Relaxed point defects in PdZn2O4 (Cmmm)

Each is one defect in a periodic cell, named by the atoms that it adds and removes. Nearby atoms may have rearranged, and its site needn't be the most stable one. Unless it was free, the lattice is the bulk crystal's, which may come from another functional.

Zn in place of one O atom (O47Pd12Zn25, charge +3, atomic moments summing to 0.8 μB), loosely relaxed in r2SCAN:
84
Lattice="6.0036 -8.614 0 6.0036 8.614 0 6.0036 0 9.0536" pbc="T T T"
Pd 3.072 -4.372 0
Zn 6.004 -4.082 0.001
O 9.107 2.244 0.004
O 4.47 -4.424 1.412
O 7.54 -4.423 1.411
Zn 10.533 -2.238 1.502
Zn 4.388 -1.965 1.544
Zn 7.621 -1.966 1.546
O 1.33 -0.074 1.505
O 10.677 -0.072 1.507
O 4.688 0.071 1.505
O 7.32 0.067 1.505
Zn 4.549 2.201 1.536
Zn 7.469 2.192 1.538
O 4.246 4.256 1.502
O 7.761 4.255 1.504
Zn 7.472 6.372 1.502
Zn 7.675 -6.705 1.595
Zn 10.343 1.914 1.604
O 12.011 1.942 2.904
Pd 8.943 -4.335 3.014
O 8.982 -2.338 3.009
O 12.005 -2.057 3.023
O 6.003 -1.986 2.973
Pd 12.008 -0.056 3.003
Pd 6.004 0.011 3.028
Pd 9.07 4.28 3.015
O 9.03 6.276 3.008
O 9.005 -6.333 3.056
O 6.006 2.016 3.066
O 9.006 2.282 3.059
O 10.3 -4.314 4.453
Zn 4.512 -2.163 4.531
Zn 7.494 -2.166 4.526
Zn 10.515 -2.163 4.523
O 4.69 -0.027 4.532
O 7.317 -0.029 4.531
O 10.697 -0.026 4.517
O 13.319 -0.03 4.517
Zn 4.513 2.116 4.528
Zn 7.497 2.114 4.532
Zn 10.518 2.117 4.519
Zn 13.503 2.111 4.522
O 7.712 4.301 4.454
Zn 7.495 6.447 4.519
O 7.711 -4.314 4.597
O 10.302 4.301 4.596
O 9.007 -6.333 5.995
Pd 9.068 -4.335 6.036
O 9.029 -2.339 6.042
O 6.005 -2.055 6.027
Pd 6.003 -0.054 6.042
Pd 12.008 0.01 6.024
O 12.009 2.015 5.982
O 9.008 2.282 5.992
Pd 8.944 4.28 6.036
O 8.982 6.276 6.043
O 12.007 -1.987 6.074
O 6.004 1.943 6.142
Zn 7.67 1.914 7.447
Zn 10.343 -6.697 7.453
Zn 7.478 -2.238 7.547
Zn 10.391 -1.966 7.504
Zn 13.62 -1.969 7.503
O 7.332 -0.07 7.542
O 16.684 -0.068 7.543
O 10.69 0.069 7.543
O 13.326 0.068 7.543
Zn 10.546 2.193 7.512
Zn 13.47 2.196 7.513
O 10.251 4.254 7.547
O 13.766 4.255 7.549
Zn 10.538 6.373 7.547
O 10.472 -4.43 7.64
O 13.543 -4.425 7.638
O 12.005 -2.05 9.049
Pd 12.008 0.031 9.049
O 8.905 2.245 9.048
Pd 14.94 -4.372 9.051
O 9.048 -2.365 9.051
O 14.966 -2.364 9.05
O 12.01 2.006 9.051
O 12.007 6.453 9.051
Pd 12.008 8.596 9.053

Zn in place of one Pd atom (O48Pd11Zn25, charge -2), loosely relaxed in r2SCAN:
84
Lattice="6.0036 -8.614 0 6.0036 8.614 0 6.0036 0 9.0536" pbc="T T T"
O 6.005 -6.533 -0.001
Pd 6.005 -0.001 0.005
O 8.979 2.304 0.001
Pd 3.002 4.306 -0.001
Zn 7.484 -6.549 1.463
O 4.317 -4.323 1.51
O 7.692 -4.32 1.51
Zn 4.493 -2.158 1.51
Zn 7.512 -2.162 1.51
Zn 10.532 -2.071 1.464
O 4.676 -0.001 1.495
O 7.333 -0.002 1.496
Zn 10.535 2.068 1.464
Zn 4.496 2.158 1.51
Zn 7.514 2.158 1.511
O 4.318 4.324 1.509
O 7.694 4.324 1.51
Zn 7.477 6.537 1.461
O 1.361 -0.004 1.601
O 10.651 -0.002 1.604
O 9.012 -6.306 3.012
Pd 9.007 -4.306 3.012
O 8.998 -2.307 3.016
O 6.004 -2.004 2.998
Pd 6.003 -0.002 3.001
Pd 12.012 -0.002 3.033
O 6.004 2.002 2.996
O 8.998 2.306 3.014
Pd 9.009 4.306 3.015
O 9.013 6.304 3.014
O 12.009 -2.006 3.051
O 12.011 2.001 3.05
Zn 7.515 -6.472 4.512
Zn 10.498 -6.473 4.533
O 7.687 -4.308 4.525
O 10.326 -4.307 4.524
Zn 7.513 -2.14 4.538
Zn 10.5 -2.14 4.51
O 4.672 -0.001 4.485
O 7.336 0 4.483
Zn 7.513 2.138 4.539
Zn 10.5 2.137 4.509
O 7.687 4.306 4.525
O 10.328 4.303 4.524
Zn 7.516 6.47 4.511
Zn 10.498 6.471 4.534
O 10.673 -0.002 4.562
O 13.347 -0.002 4.563
O 9.003 -6.307 6.038
Pd 9.007 -4.307 6.038
O 9.012 -2.307 6.038
O 6.003 -2.003 5.997
Pd 6.007 0.001 6.02
Pd 12.008 -0.002 6.036
O 6.002 2.003 5.996
O 12.011 2.001 6.049
O 9.013 2.305 6.035
Pd 9.008 4.304 6.036
O 9.004 6.304 6.038
O 12.01 -2.005 6.051
O 7.366 0 7.446
O 16.652 0 7.447
O 10.322 -4.323 7.54
O 13.697 -4.326 7.54
Zn 10.5 -2.161 7.537
Zn 13.518 -2.16 7.537
Zn 10.5 2.158 7.536
Zn 13.518 2.158 7.538
O 10.321 4.318 7.54
O 13.696 4.321 7.541
Zn 10.531 -6.546 7.586
Zn 7.476 -2.071 7.582
O 10.69 0 7.553
O 13.329 -0.001 7.553
Zn 7.475 2.071 7.584
Zn 10.531 6.544 7.586
O 9.034 -2.306 9.05
O 12.008 -2.003 9.049
Zn 6.007 -0.002 9.049
Pd 9.008 -4.307 9.051
O 14.981 -2.306 9.051
O 12.01 2.002 9.051
O 9.035 2.304 9.052
O 12.006 6.53 9.05

Zn in place of one Pd atom (O48Pd11Zn25, charge -1, atomic moments summing to 0.9 μB), loosely relaxed in r2SCAN:
84
Lattice="6.0036 -8.614 0 6.0036 8.614 0 6.0036 0 9.0536" pbc="T T T"
Pd 3.004 -4.308 0
Zn 7.513 -6.537 1.494
O 4.321 -4.325 1.506
O 7.691 -4.325 1.507
Zn 4.502 -2.158 1.51
Zn 7.504 -2.164 1.509
Zn 10.496 -2.081 1.493
O 4.682 -0.001 1.498
O 7.327 -0.002 1.498
Zn 10.499 2.081 1.493
Zn 4.504 2.157 1.51
Zn 7.505 2.16 1.509
O 4.318 4.322 1.506
O 7.688 4.325 1.507
Zn 7.511 6.532 1.494
O 1.354 -0.002 1.595
O 10.655 -0.001 1.595
O 9.014 -6.307 3.015
Pd 9.007 -4.307 3.016
O 8.997 -2.309 3.016
O 6.005 -2.005 3.004
O 12.007 -2.003 3.033
Pd 6.003 -0.002 3.005
Pd 12.011 -0.001 3.017
O 6.005 2.001 3.004
O 12.007 2 3.033
O 8.995 2.307 3.014
Pd 9.008 4.306 3.012
O 9.015 6.305 3.016
Zn 7.508 -6.468 4.517
O 7.688 -4.307 4.525
O 10.325 -4.308 4.524
Zn 4.502 -2.148 4.53
Zn 7.51 -2.144 4.533
Zn 10.505 -2.145 4.516
O 4.68 -0.001 4.5
O 7.331 -0.001 4.496
O 10.684 -0.001 4.548
Zn 4.5 2.144 4.53
Zn 7.509 2.143 4.534
Zn 10.503 2.141 4.515
O 7.691 4.305 4.525
O 10.323 4.304 4.524
Zn 7.51 6.467 4.517
O 13.332 -0.002 4.55
O 8.997 -6.307 6.033
Pd 9.007 -4.307 6.034
O 9.018 -2.309 6.034
O 6.005 -2.002 6.015
O 12.009 -2.005 6.044
Pd 6.011 0.001 6.028
Pd 12.005 -0.003 6.045
O 6.004 2.002 6.015
O 12.008 2.001 6.043
O 9.016 2.306 6.034
Pd 9.008 4.305 6.039
O 9 6.305 6.033
O 10.322 -4.327 7.543
O 13.692 -4.325 7.543
Zn 10.509 -2.163 7.539
Zn 13.511 -2.16 7.538
O 7.358 -0.001 7.453
O 16.662 -0.001 7.451
Zn 10.508 2.16 7.539
Zn 13.509 2.158 7.538
O 10.325 4.322 7.544
O 13.695 4.323 7.543
Zn 10.5 -6.536 7.555
Zn 7.516 -2.081 7.556
O 10.685 0 7.552
O 13.331 -0.002 7.55
Zn 7.514 2.08 7.555
Zn 10.5 6.533 7.555
Pd 9.006 4.306 9.05
O 12.009 -6.654 9.051
O 9.02 -2.307 9.052
O 14.996 -2.307 9.05
O 12.008 -2.005 9.05
Zn 6.006 -0.001 9.051
Pd 12.008 -0.002 9.051
O 12.009 2.002 9.051
O 9.021 2.305 9.052
O 14.996 2.305 9.05
O 12.008 6.653 9.051

Pd in place of one O atom (O47Pd13Zn24, charge +2), loosely relaxed in r2SCAN:
84
Lattice="6.0036 -8.614 0 6.0036 8.614 0 6.0036 0 9.0536" pbc="T T T"
O 6.037 -6.611 0.006
O 2.972 -2.286 0.046
Pd 0.105 0 0.043
O 2.969 2.285 0.046
O 6.038 6.612 0.006
Zn 7.302 -6.105 1.498
O 4.325 -4.376 1.5
O 7.677 -4.174 1.503
Zn 4.594 -2.319 1.502
Zn 7.523 -2.071 1.502
Zn 10.452 -2.089 1.498
Pd 2.452 0.002 1.484
O 4.605 -0.001 1.496
O 7.26 0 1.498
O 10.769 0 1.497
Zn 7.522 2.071 1.502
Zn 10.451 2.088 1.498
Zn 4.591 2.318 1.501
O 7.679 4.174 1.503
O 4.324 4.374 1.5
Zn 7.306 6.106 1.496
Pd 12.114 0 2.949
O 8.981 -6.322 2.967
Pd 9.008 -4.28 3.01
O 9.022 -2.281 3.035
O 5.981 -2.001 3.022
O 12.048 -2.002 2.984
Pd 5.943 0 3.017
O 5.979 2.001 3.021
O 12.045 2.002 2.986
O 9.02 2.28 3.034
Pd 9.009 4.279 3.01
O 8.987 6.32 2.967
O 10.773 -0.001 4.445
Zn 7.535 -6.459 4.527
Zn 10.509 -6.449 4.531
O 7.702 -4.299 4.518
O 10.322 -4.315 4.505
Zn 7.502 -2.16 4.532
Zn 10.538 -2.176 4.519
O 7.276 0.001 4.495
O 13.385 0 4.497
Zn 7.498 2.162 4.531
Zn 10.533 2.173 4.521
O 7.702 4.3 4.518
O 10.323 4.312 4.506
Zn 10.513 6.447 4.531
Zn 7.539 6.461 4.525
O 4.677 0 4.557
O 9.021 -6.309 6.027
Pd 9.016 -4.305 6.028
O 9.026 -2.301 6.031
O 6.013 -2.001 6.042
O 12.021 -2.001 6.005
Pd 12.025 -0.001 5.999
O 6.01 2.001 6.044
O 12.018 2 6.005
O 9.023 2.301 6.03
Pd 9.016 4.305 6.028
O 9.024 6.31 6.027
Pd 6.018 0 6.05
Zn 10.525 -6.448 7.532
O 13.703 -4.304 7.537
Zn 7.532 -2.155 7.519
Zn 10.511 -2.161 7.525
Zn 13.502 -2.163 7.519
O 10.682 0.001 7.492
Zn 7.53 2.156 7.52
Zn 10.507 2.159 7.526
Zn 13.499 2.164 7.518
O 13.704 4.305 7.537
Zn 10.527 6.449 7.532
O 10.321 -4.295 7.551
O 7.38 0 7.55
O 13.283 0 7.554
O 16.77 0 7.602
O 10.32 4.294 7.551
Pd 15.009 -4.283 9.046
O 15.021 -2.285 9.021
O 11.983 -2.001 9.028
Pd 11.948 0 9.031
O 11.983 2.001 9.028
O 15.02 2.285 9.02
Pd 15.01 4.283 9.046

Pd in place of one O atom (O47Pd13Zn24, charge +4), loosely relaxed in r2SCAN:
84
Lattice="6.0036 -8.614 0 6.0036 8.614 0 6.0036 0 9.0536" pbc="T T T"
Pd 6.004 -4.521 -0.001
Pd 3.081 -4.32 0
O 9.212 2.281 0.002
O 4.483 -4.209 1.402
O 7.526 -4.197 1.401
Zn 4.451 -2.001 1.518
Zn 7.549 -2.006 1.518
O 1.321 -0.142 1.484
O 10.686 -0.134 1.484
O 4.687 0.096 1.516
O 7.319 0.087 1.516
Zn 4.576 2.222 1.539
Zn 7.45 2.205 1.533
O 4.226 4.24 1.504
O 7.78 4.237 1.506
Zn 7.716 -6.791 1.597
Zn 10.492 -2.263 1.552
Zn 10.318 1.843 1.602
Zn 7.513 6.347 1.552
O 12.016 1.925 2.801
O 8.986 -6.348 3.048
Pd 8.918 -4.349 3.02
O 8.967 -2.355 3.026
O 12.002 -2.073 3.03
O 5.998 -1.968 3.01
Pd 12.007 -0.073 2.991
Pd 6.002 0.025 3.037
Pd 9.093 4.265 3.02
O 9.041 6.26 3.024
O 6.008 2.031 3.093
O 9.032 2.266 3.051
O 10.295 -4.347 4.435
O 7.716 4.271 4.435
Zn 4.504 -2.157 4.518
Zn 7.499 -2.163 4.514
Zn 10.511 -2.164 4.538
O 10.7 -0.01 4.493
O 13.315 -0.012 4.492
Zn 4.503 2.1 4.525
Zn 7.507 2.096 4.522
Zn 10.504 2.096 4.53
Zn 13.507 2.098 4.521
Zn 7.502 6.454 4.531
O 7.714 -4.345 4.615
O 4.695 -0.007 4.558
O 7.31 -0.013 4.557
O 10.296 4.269 4.616
O 9.024 -6.348 6
Pd 9.091 -4.35 6.031
O 9.044 -2.355 6.026
O 6.005 -2.071 6.02
O 12.009 -1.968 6.041
Pd 12.008 0.025 6.013
O 12.006 2.03 5.956
O 8.98 2.267 6
Pd 8.918 4.266 6.032
O 8.97 6.261 6.025
Pd 6.003 -0.071 6.058
O 6.002 1.927 6.246
Zn 7.698 1.84 7.448
Zn 10.303 -6.777 7.451
Zn 7.519 -2.262 7.499
Zn 10.461 -2.007 7.534
Zn 13.559 -2 7.532
O 10.691 0.092 7.534
O 13.323 0.091 7.535
Zn 10.565 2.209 7.517
Zn 13.439 2.218 7.511
O 10.231 4.237 7.544
O 13.784 4.24 7.546
Zn 10.496 6.351 7.497
O 10.485 -4.21 7.649
O 13.528 -4.2 7.649
O 7.324 -0.135 7.566
O 16.69 -0.133 7.567
Pd 14.93 -4.316 9.05
O 8.797 2.284 9.048
O 8.971 -2.333 9.052
O 15.046 -2.33 9.051
O 12.003 -1.913 9.052
Pd 12.007 0.08 9.052
O 12.009 2.092 9.052
O 12.007 6.556 9.051
Pd 12.007 8.503 9.052

Pd in place of one O atom (O47Pd13Zn24, charge -2), loosely relaxed in r2SCAN:
84
Lattice="6.0036 -8.614 0 6.0036 8.614 0 6.0036 0 9.0536" pbc="T T T"
O 5.996 -2.013 0.006
Pd 0.174 0 0.018
Pd 5.979 0 0.004
O 5.996 2.013 0.006
Zn 7.367 -6.27 1.501
O 4.347 -4.394 1.5
O 7.708 -4.238 1.5
Zn 4.556 -2.285 1.5
Zn 7.522 -2.094 1.5
Zn 10.499 -2.029 1.498
Pd 2.444 -0.002 1.462
O 4.555 0.001 1.499
O 7.312 0 1.505
O 10.837 0 1.495
Zn 10.5 2.03 1.498
Zn 7.523 2.094 1.5
Zn 4.556 2.284 1.5
O 7.708 4.239 1.5
O 4.346 4.393 1.5
Zn 7.366 6.269 1.501
O 9.038 -6.25 3.01
Pd 9.031 -4.248 3.019
O 9.01 -2.237 3.006
O 5.99 -2.012 2.997
O 12.053 -2.038 3.028
Pd 5.968 0 2.997
Pd 12.184 0 2.97
O 5.99 2.012 2.997
O 12.053 2.038 3.028
O 9.01 2.237 3.007
Pd 9.032 4.248 3.019
O 9.039 6.251 3.01
Zn 10.506 -6.45 4.526
O 7.702 -4.267 4.513
O 10.338 -4.249 4.522
Zn 7.517 -2.111 4.53
Zn 13.512 -2.136 4.518
Zn 10.478 -1.991 4.505
O 4.645 0 4.48
O 7.349 0 4.488
Zn 10.477 1.99 4.505
Zn 7.517 2.112 4.53
Zn 13.511 2.136 4.518
O 10.338 4.248 4.522
O 7.703 4.268 4.513
Zn 10.507 6.45 4.526
O 13.357 0 4.602
O 10.508 0 4.773
O 8.997 -6.297 5.999
Pd 9.017 -4.304 6.024
O 5.997 -2.006 5.995
Pd 5.983 0 5.989
O 5.997 2.006 5.995
Pd 9.017 4.304 6.025
O 8.998 6.297 5.999
O 8.998 -2.312 6.054
O 12.004 -2.007 6.059
Pd 11.992 0 6.066
O 12.004 2.007 6.058
O 8.997 2.312 6.055
O 16.52 0 7.294
O 7.355 0 7.444
Zn 10.471 -6.615 7.541
O 10.337 -4.359 7.529
O 13.708 -4.274 7.54
Zn 10.507 -2.16 7.528
Zn 7.503 -2.14 7.536
Zn 13.518 -2.111 7.524
Zn 7.503 2.14 7.536
Zn 13.518 2.112 7.524
Zn 10.507 2.16 7.528
O 13.708 4.275 7.54
O 10.337 4.359 7.529
Zn 10.472 6.615 7.541
O 10.656 0 7.577
O 13.363 0 7.558
O 12.052 -6.576 9.022
Pd 15.035 -4.249 9.035
O 9.043 -2.358 9.047
O 15.014 -2.238 9.045
O 15.014 2.238 9.044
O 9.043 2.358 9.047
Pd 15.036 4.249 9.035
O 12.052 6.576 9.022

Pd in place of one O atom (O47Pd13Zn24, charge +1, atomic moments summing to 1 μB), loosely relaxed in r2SCAN:
84
Lattice="6.0036 -8.614 0 6.0036 8.614 0 6.0036 0 9.0536" pbc="T T T"
O 2.989 -2.324 0.024
Pd 0.108 0 0.025
O 2.988 2.324 0.024
Zn 7.319 -6.154 1.498
O 4.33 -4.38 1.5
O 7.691 -4.189 1.502
Zn 4.569 -2.303 1.5
Zn 7.521 -2.077 1.5
Zn 10.467 -2.074 1.498
Pd 2.385 0.002 1.488
O 4.582 0.001 1.497
O 7.25 0 1.497
O 10.809 0 1.498
Zn 7.521 2.078 1.5
Zn 10.465 2.073 1.498
Zn 4.568 2.303 1.5
O 7.692 4.191 1.502
O 4.33 4.379 1.5
Zn 7.323 6.157 1.497
O 8.998 -6.285 2.985
Pd 9.016 -4.266 3.015
O 9.017 -2.265 3.024
O 5.976 -2.001 3.012
O 12.045 -2.01 3
Pd 5.942 0 3.019
Pd 12.12 0 2.968
O 5.975 2.001 3.011
O 12.043 2.01 3.001
O 9.016 2.265 3.023
Pd 9.016 4.266 3.016
O 9.002 6.285 2.986
Zn 7.534 -6.467 4.522
Zn 10.508 -6.448 4.529
O 7.701 -4.292 4.518
O 10.33 -4.296 4.513
Zn 7.506 -2.149 4.524
Zn 10.528 -2.137 4.52
O 4.661 0 4.544
O 7.289 0 4.477
O 10.734 -0.001 4.508
O 13.389 0 4.534
Zn 10.526 2.134 4.521
Zn 7.503 2.151 4.523
O 7.701 4.293 4.518
O 10.33 4.293 4.513
Zn 10.511 6.446 4.53
Zn 7.537 6.468 4.522
O 9.019 -6.306 6.028
Pd 9.015 -4.306 6.028
O 9.021 -2.305 6.03
O 6.017 -2.002 6.029
O 12.024 -2.002 6.019
Pd 6.018 0 6.033
Pd 12.026 0 6.014
O 6.016 2.001 6.029
O 12.022 2.001 6.02
O 9.019 2.304 6.03
Pd 9.016 4.306 6.027
O 9.021 6.306 6.029
Zn 10.523 -6.481 7.533
O 10.329 -4.314 7.542
O 13.704 -4.296 7.537
Zn 10.509 -2.164 7.525
Zn 13.506 -2.151 7.529
Zn 7.53 -2.148 7.526
O 7.382 0 7.514
O 10.666 0 7.505
O 16.734 0 7.539
Zn 7.529 2.149 7.526
Zn 10.507 2.163 7.525
Zn 13.504 2.151 7.528
O 10.328 4.312 7.542
O 13.703 4.297 7.537
Zn 10.524 6.481 7.533
O 13.293 0 7.572
O 12.041 -6.603 9.048
Pd 15.017 -4.269 9.04
O 15.018 -2.268 9.03
O 11.978 -2.001 9.037
Pd 11.947 0 9.03
O 11.979 2.001 9.038
O 15.018 2.268 9.029
Pd 15.018 4.268 9.04
O 12.042 6.603 9.048

Pd in place of one O atom (O47Pd13Zn24, charge +3, atomic moments summing to 0.9 μB), loosely relaxed in r2SCAN:
84
Lattice="6.0036 -8.614 0 6.0036 8.614 0 6.0036 0 9.0536" pbc="T T T"
Pd 3.083 -4.305 0
O 9.199 2.291 0.002
Pd 6.004 8.543 -0.001
O 4.483 -4.202 1.408
O 7.525 -4.198 1.407
Zn 10.527 -2.252 1.51
Zn 4.446 -1.996 1.518
Zn 7.555 -2.002 1.518
O 1.329 -0.144 1.505
O 10.679 -0.133 1.505
O 4.687 0.096 1.513
O 7.32 0.09 1.513
Zn 4.567 2.22 1.537
Zn 7.46 2.204 1.532
O 4.219 4.241 1.504
O 7.788 4.236 1.507
Zn 7.476 6.351 1.51
Zn 7.701 -6.807 1.581
Zn 10.338 1.831 1.584
O 12.017 1.931 2.825
O 8.983 -6.346 3.041
Pd 8.927 -4.344 3.023
O 8.97 -2.352 3.022
O 12.004 -2.07 3.048
O 6 -1.968 3.005
Pd 12.008 -0.074 3.002
Pd 6.003 0.025 3.037
O 9.036 2.268 3.042
Pd 9.085 4.27 3.024
O 9.037 6.262 3.021
O 6.007 2.031 3.085
O 10.301 -4.352 4.437
O 7.71 4.263 4.438
Zn 7.507 -2.156 4.524
Zn 10.503 -2.155 4.526
O 4.687 -0.007 4.542
O 7.318 -0.008 4.542
O 10.695 -0.006 4.508
O 13.322 -0.009 4.507
Zn 4.504 2.098 4.531
Zn 7.503 2.098 4.529
Zn 10.506 2.098 4.523
Zn 13.505 2.099 4.517
Zn 7.509 6.457 4.524
Zn 10.502 6.459 4.526
O 7.709 -4.351 4.611
O 10.301 4.262 4.613
O 9.028 -6.345 6.008
Pd 9.083 -4.344 6.025
O 9.041 -2.352 6.029
O 6.005 -2.07 6.002
O 12.009 -1.967 6.045
Pd 6.002 -0.073 6.045
Pd 12.008 0.025 6.016
O 12.006 2.031 5.966
O 8.975 2.268 6.008
Pd 8.926 4.27 6.026
O 8.974 6.262 6.029
O 5.997 1.931 6.224
Zn 10.316 -6.8 7.467
Zn 7.482 -2.254 7.54
Zn 10.455 -2.002 7.532
Zn 13.564 -1.996 7.531
O 7.33 -0.136 7.544
O 16.683 -0.14 7.545
O 10.689 0.092 7.537
O 13.326 0.095 7.538
Zn 7.676 1.827 7.467
Zn 10.556 2.207 7.519
Zn 13.449 2.216 7.513
O 10.222 4.236 7.545
O 13.793 4.241 7.546
Zn 10.534 6.353 7.54
O 10.485 -4.203 7.643
O 13.528 -4.198 7.643
O 8.813 2.292 9.047
Pd 12.008 -4.515 9.052
Pd 14.927 -4.304 9.052
O 8.993 -2.322 9.052
O 15.021 -2.321 9.051
O 12.005 -1.904 9.052
Pd 12.007 0.082 9.05
O 12.009 2.094 9.052
O 12.007 6.386 9.052

Pd in place of one O atom (O47Pd13Zn24, charge -1, atomic moments summing to 1 μB), loosely relaxed in r2SCAN:
84
Lattice="6.0036 -8.614 0 6.0036 8.614 0 6.0036 0 9.0536" pbc="T T T"
O 5.988 -2.006 0.002
Pd 0.15 -0.001 0.005
O 5.989 2.006 0.002
Zn 7.361 -6.241 1.5
O 4.345 -4.392 1.498
O 7.708 -4.227 1.499
Zn 4.549 -2.282 1.5
Zn 7.518 -2.095 1.5
Zn 10.49 -2.044 1.499
Pd 2.356 -0.002 1.478
O 4.567 0.001 1.501
O 7.281 -0.001 1.499
O 10.846 0 1.499
Zn 10.491 2.045 1.499
Zn 7.519 2.094 1.5
Zn 4.549 2.282 1.5
O 7.708 4.227 1.499
O 4.344 4.391 1.498
Zn 7.358 6.238 1.5
O 9.035 -6.253 3.008
Pd 9.032 -4.25 3.017
O 9.01 -2.242 3.01
O 5.986 -2.006 3
O 12.051 -2.03 3.025
Pd 5.957 0 3.007
Pd 12.167 0 2.984
O 5.986 2.006 3
O 12.052 2.03 3.024
O 9.01 2.242 3.01
Pd 9.032 4.25 3.016
O 9.036 6.253 3.008
Zn 7.515 -6.469 4.518
Zn 10.507 -6.446 4.529
O 7.705 -4.274 4.512
O 10.338 -4.26 4.521
Zn 7.508 -2.13 4.528
Zn 10.489 -2.041 4.511
O 4.648 0.001 4.501
O 7.32 0 4.477
Zn 10.489 2.041 4.511
Zn 7.508 2.13 4.527
O 7.705 4.275 4.512
O 10.337 4.26 4.521
Zn 10.507 6.446 4.528
Zn 7.516 6.469 4.518
O 13.375 0 4.594
O 10.608 0 4.655
O 9.003 -6.301 6.011
Pd 9.016 -4.305 6.026
O 9.005 -2.309 6.043
O 6.004 -2.005 6.001
Pd 5.992 0 6.007
Pd 11.999 0 6.043
O 6.004 2.005 6.002
O 9.005 2.309 6.043
Pd 9.016 4.305 6.026
O 9.003 6.302 6.011
O 12.01 -2.004 6.051
O 12.01 2.005 6.051
O 16.606 0 7.394
Zn 10.488 -6.569 7.539
O 10.338 -4.35 7.529
O 13.708 -4.279 7.54
Zn 10.508 -2.166 7.527
Zn 7.511 -2.146 7.535
Zn 13.509 -2.131 7.53
O 7.369 0 7.455
Zn 7.511 2.146 7.535
Zn 13.509 2.131 7.53
Zn 10.508 2.167 7.527
O 10.338 4.35 7.529
O 13.708 4.279 7.54
Zn 10.487 6.569 7.538
O 10.655 0.001 7.55
O 13.324 0 7.576
O 12.051 -6.585 9.027
Pd 9.032 -4.36 9.035
O 9.036 -2.357 9.047
O 15.014 -2.245 9.042
Pd 11.959 0 9.047
O 15.014 2.245 9.041
O 9.037 2.357 9.047
Pd 9.032 4.359 9.034
O 12.05 6.584 9.027
